Relaxed surfaces of LiRu9 (P-6m2)

Miller indices refer to the conventional cell with roughly a = 2.7 Å, c = 21.3 Å. A slab's termination, or an adsorbate's site, needn't be the most stable one. Unless it was free, the lattice is the bulk crystal's, which may come from another functional.

A (0001) slab (2 Li and 18 Ru atoms), relaxed in r2SCAN:
20
Lattice="2.6965 0 0 0 4.6705 0 0 0 36.0192" pbc="T T F"
Li 0 4.472 7.416
Ru 0 1.61 9.516
Ru 1.348 3.888 9.541
Ru 0 0.022 11.588
Ru 1.348 2.352 11.605
Ru 0 1.576 13.722
Ru 1.348 3.913 13.726
Ru 0 0.025 15.884
Ru 1.348 2.358 15.887
Ru 0 1.58 18.009
Ru 1.348 3.915 18.01
Ru 0 0.023 20.133
Ru 1.348 2.36 20.136
Ru 0 1.578 22.293
Ru 1.348 3.911 22.297
Ru 0 0.016 24.414
Ru 1.348 2.357 24.431
Ru 0 1.553 26.478
Ru 1.348 3.945 26.504
Li 1.348 2.137 28.603

A (10-11) slab (5 Li and 45 Ru atoms), relaxed in r2SCAN with the first 20 atoms held:
50
Lattice="2.6965 0 0 1.3483 21.7251 0 0 0 26.0827" pbc="T T F"
Ru 1.348 16.861 10.91
Ru 2.697 10.402 10.995
Li 1.348 21.223 11.382
Ru 2.697 14.666 11.456
Ru 2.697 3.86 11.853
Ru 2.697 18.843 11.907
Ru 2.697 8.123 12.314
Ru 1.348 1.71 12.404
Ru 2.697 12.347 12.771
Ru 1.348 5.887 12.856
Ru 2.697 16.61 13.232
Ru 1.348 10.151 13.317
Li 2.697 20.972 13.704
Ru 1.348 14.415 13.778
Ru 1.348 3.609 14.175
Ru 1.348 18.592 14.229
Ru 1.348 7.872 14.636
Ru 2.697 1.459 14.726
Ru 1.348 12.096 15.093
Ru 2.697 5.636 15.177
Ru 2.697 4.411 7.301
Ru 2.697 8.623 7.772
Ru 1.348 2.277 7.863
Ru 1.348 6.423 8.231
Ru 2.697 12.848 8.242
Ru 1.348 10.655 8.677
Ru 2.697 17.093 8.671
Li 2.697 21.383 8.758
Ru 1.348 14.916 9.148
Ru 1.348 4.1 9.53
Ru 1.348 19.058 9.672
Ru 1.348 8.384 9.982
Ru 2.697 1.958 10.074
Ru 1.348 12.6 10.438
Ru 2.697 6.149 10.519
Ru 1.348 16.351 15.568
Ru 2.697 9.894 15.652
Ru 2.697 14.146 16.112
Li 1.348 20.675 16.072
Ru 2.697 3.372 16.487
Ru 2.697 18.333 16.572
Ru 1.348 1.253 16.876
Ru 2.697 7.616 16.938
Ru 1.348 5.421 17.397
Ru 2.697 11.836 17.399
Ru 1.348 9.651 17.875
Ru 2.697 16.068 17.872
Ru 1.348 13.885 18.325
Li 2.697 20.619 18.526
Ru 1.348 18.079 18.677

A (10-16) slab (6 Li and 54 Ru atoms), relaxed in r2SCAN with the first 23 atoms held:
60
Lattice="2.6965 0 0 0 25.7459 0 0 0 25.7953" pbc="T T F"
Ru 0 16.981 10.749
Ru 1.348 24.718 11.128
Li 1.348 21.933 11.177
Ru 0 3.768 11.456
Ru 0 1.139 11.606
Ru 1.348 8.637 11.831
Ru 1.348 6.007 11.98
Ru 0 13.506 12.205
Ru 0 10.843 12.334
Ru 1.348 18.301 12.533
Ru 1.348 15.71 12.708
Li 0 20.662 13.137
Ru 0 23.447 13.087
Ru 1.348 2.497 13.415
Ru 1.348 25.614 13.565
Ru 0 7.366 13.79
Ru 0 4.736 13.94
Ru 1.348 12.235 14.165
Ru 1.348 9.572 14.293
Ru 0 17.03 14.492
Ru 0 14.439 14.667
Ru 1.348 22.176 15.047
Li 1.348 19.391 15.096
Li 1.348 24.668 7.1
Ru 1.348 1.559 7.288
Ru 0 6.356 7.641
Ru 0 3.705 7.736
Ru 1.348 11.205 7.983
Ru 1.348 8.537 8.086
Ru 0 16.042 8.392
Ru 0 13.37 8.455
Ru 1.348 20.753 8.733
Ru 1.348 18.244 8.815
Ru 0 0.26 9.14
Li 0 23.197 9.219
Ru 1.348 5.087 9.501
Ru 1.348 2.421 9.615
Ru 0 9.934 9.842
Ru 0 7.295 9.981
Ru 1.348 14.805 10.241
Ru 1.348 12.138 10.326
Ru 0 19.549 10.57
Ru 0 1.214 15.425
Ru 0 24.341 15.551
Ru 1.348 6.075 15.799
Ru 1.348 3.442 15.907
Ru 0 10.913 16.152
Ru 0 8.262 16.262
Ru 1.348 15.734 16.447
Ru 1.348 13.156 16.645
Ru 0 20.991 16.871
Li 0 18.048 17.315
Ru 1.348 25.726 17.315
Ru 1.348 23.053 17.389
Ru 0 4.836 17.69
Ru 0 2.19 17.757
Ru 1.348 9.701 18.043
Ru 1.348 7.025 18.133
Ru 0 14.527 18.291
Ru 0 11.855 18.485

A (10-10) slab (5 Li and 45 Ru atoms), relaxed in r2SCAN with the first 20 atoms held:
50
Lattice="2.6965 0 0 0 21.5992 0 0 0 24.5395" pbc="T T F"
Ru 0 2.31 10.324
Ru 0 6.511 10.324
Ru 0 10.8 10.324
Ru 0 15.088 10.324
Ru 0 19.29 10.324
Li 0 0 11.881
Ru 0 4.388 11.881
Ru 0 8.675 11.881
Ru 0 12.924 11.881
Ru 0 17.212 11.881
Ru 1.348 2.31 12.659
Ru 1.348 6.511 12.659
Ru 1.348 10.8 12.659
Ru 1.348 15.088 12.659
Ru 1.348 19.29 12.659
Li 1.348 0 14.216
Ru 1.348 4.388 14.216
Ru 1.348 8.675 14.216
Ru 1.348 12.924 14.216
Ru 1.348 17.212 14.216
Li 0 0 7.026
Ru 0 4.391 7.295
Ru 0 8.667 7.326
Ru 0 12.932 7.326
Ru 0 17.208 7.295
Ru 1.348 6.506 7.998
Ru 1.348 10.8 7.988
Ru 1.348 15.093 7.998
Ru 1.348 2.324 8.074
Ru 1.348 19.275 8.074
Li 1.348 0 9.457
Ru 1.348 4.395 9.548
Ru 1.348 8.676 9.533
Ru 1.348 12.923 9.533
Ru 1.348 17.204 9.548
Ru 0 2.325 15.031
Ru 0 6.531 15.001
Ru 0 10.8 15.009
Ru 0 15.068 15.001
Ru 0 19.275 15.031
Ru 0 4.444 16.533
Ru 0 8.679 16.534
Ru 0 12.92 16.534
Ru 0 17.155 16.533
Li 0 0 16.729
Ru 1.348 2.399 17.177
Ru 1.348 6.553 17.246
Ru 1.348 10.8 17.248
Ru 1.348 15.047 17.246
Ru 1.348 19.201 17.177

A (20-23) slab (9 Li and 81 Ru atoms), relaxed in r2SCAN with the first 38 atoms held:
90
Lattice="2.6965 0 0 1.3483 43.7628 0 0 0 26.7946" pbc="T T F"
Ru 2.697 10.162 11.31
Ru 2.697 29.884 11.354
Ru 2.697 40.611 11.517
Ru 1.348 16.616 11.568
Ru 2.697 3.583 11.82
Ru 1.348 27.623 11.776
Ru 2.697 14.395 11.997
Ru 2.697 34.078 12.034
Ru 1.348 1.407 12.256
Li 1.348 20.947 12.27
Ru 2.697 7.816 12.507
Ru 1.348 31.856 12.463
Ru 2.697 18.542 12.669
Ru 2.697 38.31 12.721
Ru 1.348 5.555 12.929
Ru 1.348 25.278 12.973
Ru 1.348 36.09 13.149
Ru 2.697 12.01 13.187
Ru 2.697 23.102 13.409
Li 2.697 42.641 13.423
Ru 1.348 9.788 13.615
Ru 1.348 29.51 13.659
Ru 1.348 40.237 13.822
Ru 2.697 16.242 13.873
Ru 1.348 3.21 14.125
Ru 2.697 27.249 14.081
Ru 1.348 14.021 14.302
Ru 1.348 33.704 14.339
Ru 2.697 1.034 14.561
Li 2.697 20.573 14.576
Ru 1.348 7.442 14.812
Ru 2.697 31.482 14.768
Ru 1.348 18.169 14.974
Ru 1.348 37.936 15.026
Ru 2.697 5.181 15.234
Ru 2.697 24.904 15.278
Ru 1.348 11.636 15.492
Ru 2.697 35.716 15.454
Ru 2.697 4.375 7.29
Ru 1.348 2.22 7.733
Ru 2.697 8.552 7.999
Ru 1.348 6.326 8.338
Ru 1.348 26.07 8.45
Li 2.697 43.481 8.564
Ru 2.697 12.751 8.693
Ru 2.697 23.903 8.881
Ru 1.348 10.536 9.006
Ru 1.348 30.24 9.181
Ru 2.697 16.972 9.344
Ru 1.348 3.944 9.513
Ru 2.697 28.015 9.484
Li 2.697 21.242 9.637
Ru 1.348 14.772 9.704
Ru 2.697 1.776 9.943
Ru 1.348 34.443 9.872
Ru 1.348 8.197 10.191
Ru 2.697 32.232 10.16
Ru 1.348 18.881 10.453
Ru 1.348 38.66 10.483
Ru 2.697 5.937 10.612
Ru 2.697 25.641 10.655
Ru 1.348 12.386 10.869
Ru 2.697 36.48 10.855
Ru 1.348 23.475 11.042
Li 1.348 43.015 11.095
Ru 1.348 22.771 15.54
Li 1.348 42.222 15.78
Ru 2.697 9.412 15.936
Ru 2.697 29.142 15.947
Ru 1.348 15.842 16.18
Ru 2.697 39.861 16.15
Ru 1.348 26.918 16.263
Ru 2.697 2.852 16.424
Ru 2.697 13.62 16.625
Ru 2.697 33.325 16.627
Ru 1.348 0.718 16.701
Ru 1.348 31.122 16.974
Ru 2.697 7.069 17.097
Li 1.348 20.199 17.122
Ru 2.697 17.767 17.264
Ru 2.697 37.541 17.334
Ru 1.348 4.85 17.438
Ru 1.348 35.337 17.631
Ru 2.697 11.257 17.789
Ru 1.348 9.049 18.144
Ru 1.348 39.504 18.235
Li 2.697 42.052 18.235
Ru 2.697 15.476 18.468
Ru 1.348 13.255 18.819
Ru 1.348 17.417 19.359

A (10-12) slab (5 Li and 45 Ru atoms), relaxed in r2SCAN with the first 22 atoms held:
50
Lattice="2.6965 0 0 0 22.0984 0 0 0 27.4604" pbc="T T F"
Ru 1.348 12.139 11.297
Ru 0 9.898 11.609
Ru 0 3.301 11.775
Ru 1.348 1.106 12.097
Ru 1.348 16.329 12.203
Ru 0 14.089 12.515
Ru 0 7.492 12.681
Ru 1.348 5.212 12.985
Li 1.348 20.618 13.13
Ru 0 18.196 13.403
Ru 0 11.645 13.579
Ru 1.348 9.404 13.891
Ru 1.348 2.808 14.058
Ru 0 0.612 14.379
Ru 0 15.836 14.485
Ru 1.348 13.596 14.797
Ru 1.348 6.998 14.964
Ru 0 4.719 15.267
Li 0 20.124 15.413
Ru 1.348 17.702 15.685
Ru 1.348 11.151 15.862
Ru 0 8.91 16.174
Ru 0 4.333 7.294
Ru 1.348 2.159 7.62
Ru 0 8.466 8.22
Li 1.348 21.736 8.301
Ru 1.348 6.224 8.442
Ru 0 12.621 9.139
Ru 1.348 10.394 9.331
Ru 1.348 3.783 9.491
Ru 0 1.593 9.806
Ru 0 16.799 9.992
Ru 1.348 14.59 10.25
Ru 1.348 7.994 10.389
Ru 0 5.716 10.692
Li 0 21.098 10.83
Ru 1.348 18.658 11.196
Ru 0 2.327 16.332
Ru 1.348 0.181 16.502
Ru 1.348 15.317 16.769
Ru 0 13.074 17.096
Ru 0 6.51 17.223
Ru 1.348 4.274 17.449
Ru 0 17.186 17.949
Li 1.348 19.623 17.944
Ru 0 10.652 18.13
Ru 1.348 8.431 18.367
Ru 0 14.833 19.033
Ru 1.348 12.596 19.267
Ru 1.348 16.725 20.022

A (20-23) slab (9 Li and 81 Ru atoms), relaxed in r2SCAN with the first 36 atoms held:
90
Lattice="2.6965 0 0 1.3483 43.7628 0 0 0 25.642" pbc="T T F"
Ru 2.697 36.464 10.844
Ru 1.348 12.384 10.882
Ru 1.348 23.476 11.103
Li 1.348 43.015 11.118
Ru 2.697 10.162 11.31
Ru 2.697 29.884 11.354
Ru 2.697 40.611 11.517
Ru 1.348 16.616 11.568
Ru 2.697 3.583 11.82
Ru 1.348 27.623 11.776
Ru 2.697 14.395 11.997
Ru 2.697 34.078 12.034
Ru 1.348 1.407 12.256
Li 1.348 20.947 12.27
Ru 2.697 7.816 12.507
Ru 1.348 31.856 12.463
Ru 2.697 18.542 12.669
Ru 2.697 38.31 12.721
Ru 1.348 5.555 12.929
Ru 1.348 25.278 12.973
Ru 1.348 36.09 13.149
Ru 2.697 12.01 13.187
Ru 2.697 23.102 13.409
Li 2.697 42.641 13.423
Ru 1.348 9.788 13.615
Ru 1.348 29.51 13.659
Ru 1.348 40.237 13.822
Ru 2.697 16.242 13.873
Ru 1.348 3.21 14.125
Ru 2.697 27.249 14.081
Ru 1.348 14.021 14.302
Ru 1.348 33.704 14.339
Ru 2.697 1.034 14.561
Li 2.697 20.573 14.576
Ru 1.348 7.442 14.812
Ru 2.697 31.482 14.768
Ru 2.697 4.376 7.303
Ru 1.348 2.21 7.751
Ru 2.697 8.556 7.999
Ru 2.697 39.022 8.195
Ru 1.348 6.333 8.336
Ru 1.348 26.055 8.461
Li 2.697 43.306 8.495
Ru 2.697 12.751 8.704
Ru 1.348 36.837 8.65
Ru 2.697 23.889 8.915
Ru 1.348 10.537 9.011
Ru 1.348 30.231 9.184
Ru 1.348 40.928 9.3
Ru 2.697 16.98 9.353
Ru 1.348 3.947 9.512
Ru 2.697 28.014 9.491
Li 2.697 21.248 9.65
Ru 1.348 14.774 9.705
Ru 1.348 34.425 9.793
Ru 2.697 1.783 9.942
Ru 1.348 8.197 10.191
Ru 2.697 32.251 10.158
Ru 1.348 38.644 10.416
Ru 1.348 18.889 10.465
Ru 2.697 5.94 10.612
Ru 2.697 25.642 10.665
Ru 1.348 18.165 15.025
Ru 1.348 37.934 15.046
Ru 2.697 5.185 15.248
Ru 2.697 24.908 15.276
Ru 1.348 11.633 15.494
Ru 1.348 22.78 15.548
Ru 2.697 35.706 15.465
Li 1.348 42.228 15.775
Ru 2.697 9.434 15.934
Ru 2.697 29.141 15.947
Ru 2.697 39.863 16.148
Ru 1.348 15.824 16.178
Ru 1.348 26.914 16.263
Ru 2.697 2.856 16.42
Ru 2.697 13.657 16.556
Ru 2.697 33.326 16.628
Ru 1.348 0.721 16.703
Li 1.348 20.329 17.046
Ru 1.348 31.118 16.974
Ru 2.697 7.07 17.098
Ru 2.697 17.788 17.101
Ru 2.697 37.534 17.329
Ru 1.348 4.848 17.448
Ru 2.697 11.234 17.688
Ru 1.348 35.325 17.651
Ru 1.348 9.047 18.146
Ru 1.348 39.496 18.237
Li 2.697 42.042 18.224

A (0001) slab (1 Li and 9 Ru atoms), relaxed in r2SCAN with the first 5 atoms held:
10
Lattice="2.6965 0 0 -1.3483 2.3353 0 0 0 33.7097" pbc="T T F"
Ru 0 0 13.576
Ru 0 1.557 15.7
Ru 0 0 17.825
Ru 0 1.557 19.989
Ru 0 0 22.112
Ru 0 1.557 7.237
Ru 0 0 9.284
Ru 0 1.557 11.423
Ru 0 1.557 24.187
Li 0 0 26.34

A (20-21) slab (9 Li and 81 Ru atoms), relaxed in r2SCAN with the first 36 atoms held:
90
Lattice="2.6965 0 0 1.3483 43.2615 0 0 0 25.3291" pbc="T T F"
Ru 2.697 10.616 10.665
Ru 1.348 25.823 10.708
Ru 2.697 14.898 10.897
Ru 1.348 30.104 10.939
Ru 2.697 19.093 11.124
Ru 1.348 34.347 11.169
Ru 2.697 23.706 11.373
Ru 1.348 38.628 11.4
Ru 2.697 27.901 11.6
Li 1.348 43.009 11.637
Ru 2.697 32.183 11.831
Ru 2.697 4.129 11.874
Ru 2.697 8.41 12.105
Ru 2.697 36.466 12.063
Ru 2.697 12.653 12.335
Ru 2.697 40.661 12.289
Ru 1.348 2.012 12.539
Ru 2.697 16.934 12.566
Ru 1.348 6.207 12.766
Li 2.697 21.316 12.803
Ru 1.348 10.49 12.997
Ru 2.697 25.697 13.04
Ru 1.348 14.772 13.229
Ru 2.697 29.978 13.271
Ru 1.348 18.967 13.455
Ru 2.697 34.221 13.5
Ru 1.348 23.58 13.705
Ru 2.697 38.502 13.732
Ru 1.348 27.775 13.932
Li 2.697 42.883 13.969
Ru 1.348 4.003 14.206
Ru 1.348 32.057 14.163
Ru 1.348 8.284 14.437
Ru 1.348 36.34 14.395
Ru 1.348 40.535 14.621
Ru 1.348 12.527 14.666
Ru 2.697 4.437 7.297
Ru 2.697 8.668 7.541
Ru 2.697 12.912 7.786
Ru 1.348 2.334 7.973
Ru 2.697 17.176 7.986
Li 2.697 21.565 7.957
Ru 1.348 6.494 8.117
Ru 1.348 10.744 8.335
Ru 2.697 25.937 8.469
Ru 1.348 15.028 8.576
Ru 2.697 30.21 8.749
Ru 1.348 19.195 8.875
Ru 2.697 34.474 8.979
Li 2.697 43.036 9.003
Ru 1.348 23.824 9.132
Ru 2.697 38.748 9.159
Ru 1.348 28.01 9.27
Ru 1.348 4.245 9.54
Ru 1.348 32.308 9.5
Ru 1.348 36.603 9.737
Ru 1.348 8.546 9.763
Ru 1.348 12.78 9.991
Ru 1.348 40.77 10.053
Ru 2.697 2.138 10.2
Ru 1.348 17.051 10.238
Ru 2.697 6.344 10.42
Li 1.348 21.442 10.389
Ru 2.697 1.9 14.907
Ru 1.348 16.802 14.912
Ru 2.697 6.1 15.103
Li 1.348 21.139 15.18
Ru 2.697 10.363 15.343
Ru 1.348 25.571 15.37
Ru 2.697 14.628 15.573
Ru 1.348 29.856 15.586
Ru 2.697 18.833 15.812
Ru 1.348 34.091 15.815
Ru 2.697 23.48 15.86
Ru 1.348 38.356 16.049
Ru 2.697 27.679 16.135
Ru 2.697 31.938 16.392
Ru 2.697 3.936 16.522
Li 1.348 42.774 16.462
Ru 2.697 36.196 16.605
Ru 2.697 8.161 16.752
Ru 2.697 40.374 16.763
Ru 2.697 12.392 16.985
Ru 1.348 1.863 17.061
Ru 2.697 16.641 17.227
Ru 1.348 6.001 17.348
Ru 1.348 10.238 17.579
Li 2.697 21.213 17.631
Ru 1.348 14.487 17.799
Ru 1.348 18.688 17.929

A (10-13) slab (5 Li and 45 Ru atoms), relaxed in r2SCAN with the first 18 atoms held:
50
Lattice="2.6965 0 0 1.3483 22.707 0 0 0 25.0994" pbc="T T F"
Ru 1.348 11.573 10.742
Ru 2.697 9.312 10.827
Ru 1.348 18.108 11.225
Li 2.697 20.545 11.197
Ru 1.348 4.512 11.725
Ru 2.697 6.811 11.653
Ru 1.348 15.651 12.065
Ru 2.697 13.392 12.15
Ru 1.348 2.012 12.551
Ru 1.348 22.502 12.65
Ru 1.348 8.592 13.049
Ru 2.697 10.853 12.964
Ru 2.697 17.388 13.447
Li 1.348 19.825 13.419
Ru 2.697 3.792 13.947
Ru 1.348 6.09 13.874
Ru 2.697 14.931 14.286
Ru 1.348 12.671 14.372
Ru 2.697 8.23 7.291
Ru 1.348 6.016 7.391
Ru 1.348 17.042 7.698
Ru 2.697 14.814 7.818
Ru 1.348 3.469 8.155
Ru 2.697 1.269 8.3
Ru 1.348 10.048 8.615
Ru 2.697 12.264 8.577
Li 1.348 21.218 8.668
Ru 2.697 18.757 9.082
Ru 1.348 7.519 9.409
Ru 2.697 5.258 9.504
Ru 2.697 16.332 9.836
Ru 1.348 14.1 9.932
Ru 2.697 2.729 10.297
Ru 1.348 0.515 10.407
Ru 2.697 1.324 14.789
Ru 2.697 21.817 14.895
Ru 1.348 10.14 15.188
Ru 2.697 7.898 15.292
Ru 1.348 16.669 15.682
Li 2.697 19.075 15.691
Ru 1.348 3.118 16.129
Ru 2.697 5.366 16.069
Ru 2.697 11.967 16.549
Ru 1.348 14.177 16.493
Ru 1.348 0.579 16.918
Ru 1.348 21.153 16.954
Ru 2.697 9.406 17.301
Ru 1.348 7.182 17.407
Ru 2.697 15.995 17.692
Li 1.348 18.501 18.089

A (10-11) slab (5 Li and 45 Ru atoms), relaxed in r2SCAN with the first 18 atoms held:
50
Lattice="2.6965 0 0 1.3483 21.7251 0 0 0 25.6311" pbc="T T F"
Ru 1.348 16.861 10.91
Ru 2.697 10.402 10.995
Li 1.348 21.223 11.382
Ru 2.697 14.666 11.456
Ru 2.697 3.86 11.853
Ru 2.697 18.843 11.907
Ru 2.697 8.123 12.314
Ru 1.348 1.71 12.404
Ru 2.697 12.347 12.771
Ru 1.348 5.887 12.856
Ru 2.697 16.61 13.232
Ru 1.348 10.151 13.317
Li 2.697 20.972 13.704
Ru 1.348 14.415 13.778
Ru 1.348 3.609 14.175
Ru 1.348 18.592 14.229
Ru 1.348 7.872 14.636
Ru 2.697 1.459 14.726
Ru 2.697 4.429 7.295
Ru 2.697 19.122 7.388
Ru 2.697 8.627 7.765
Ru 1.348 2.292 7.857
Ru 1.348 6.429 8.23
Ru 2.697 12.837 8.242
Ru 2.697 17.09 8.628
Ru 1.348 10.653 8.683
Li 2.697 21.428 8.695
Ru 1.348 14.901 9.145
Ru 1.348 4.111 9.527
Ru 1.348 19.063 9.587
Ru 1.348 8.384 9.982
Ru 2.697 1.972 10.067
Ru 1.348 12.588 10.442
Ru 2.697 6.153 10.524
Ru 1.348 12.094 15.112
Ru 2.697 5.643 15.194
Ru 1.348 16.359 15.554
Ru 2.697 9.883 15.662
Li 1.348 20.723 15.987
Ru 2.697 14.17 16.116
Ru 2.697 3.347 16.491
Ru 2.697 18.36 16.467
Ru 1.348 1.224 16.884
Ru 2.697 7.614 16.949
Ru 1.348 5.413 17.396
Ru 2.697 11.855 17.409
Ru 2.697 16.048 17.785
Ru 1.348 9.658 17.875
Ru 1.348 13.901 18.335
Li 2.697 20.414 18.306

A (10-14) slab (5 Li and 45 Ru atoms), relaxed in r2SCAN with the first 18 atoms held:
50
Lattice="2.6965 0 0 0 23.5325 0 0 0 24.8636" pbc="T T F"
Ru 1.348 21.635 10.711
Ru 0 0.319 10.822
Ru 0 16.469 11.021
Li 1.348 18.898 11.223
Ru 1.348 11.686 11.497
Ru 0 13.944 11.625
Ru 0 6.822 11.938
Ru 1.348 9.081 12.067
Ru 1.348 1.959 12.379
Ru 0 4.255 12.523
Ru 0 20.709 12.855
Ru 1.348 22.925 12.965
Ru 1.348 15.542 13.164
Li 0 17.971 13.367
Ru 0 10.759 13.64
Ru 1.348 13.017 13.769
Ru 1.348 5.895 14.081
Ru 0 8.154 14.21
Ru 1.348 13.526 7.318
Ru 0 15.755 7.409
Ru 0 8.701 7.719
Ru 1.348 10.916 7.823
Ru 1.348 3.872 8.198
Ru 0 6.091 8.261
Ru 1.348 1.254 8.733
Ru 0 22.593 8.681
Li 0 19.817 8.772
Ru 1.348 17.329 8.951
Ru 0 12.62 9.353
Ru 1.348 14.846 9.469
Ru 1.348 7.763 9.757
Ru 0 10.016 9.876
Ru 0 2.921 10.228
Ru 1.348 5.189 10.351
Ru 0 1.041 14.561
Ru 1.348 3.324 14.676
Ru 1.348 19.795 15.022
Ru 0 22.014 15.133
Ru 0 14.612 15.327
Li 1.348 16.997 15.552
Ru 1.348 9.848 15.734
Ru 0 12.055 15.897
Ru 0 4.994 16.186
Ru 1.348 7.212 16.244
Ru 1.348 0.142 16.639
Ru 0 2.392 16.705
Ru 0 18.939 17.009
Ru 1.348 21.065 17.174
Ru 1.348 13.738 17.262
Li 0 16.198 17.883
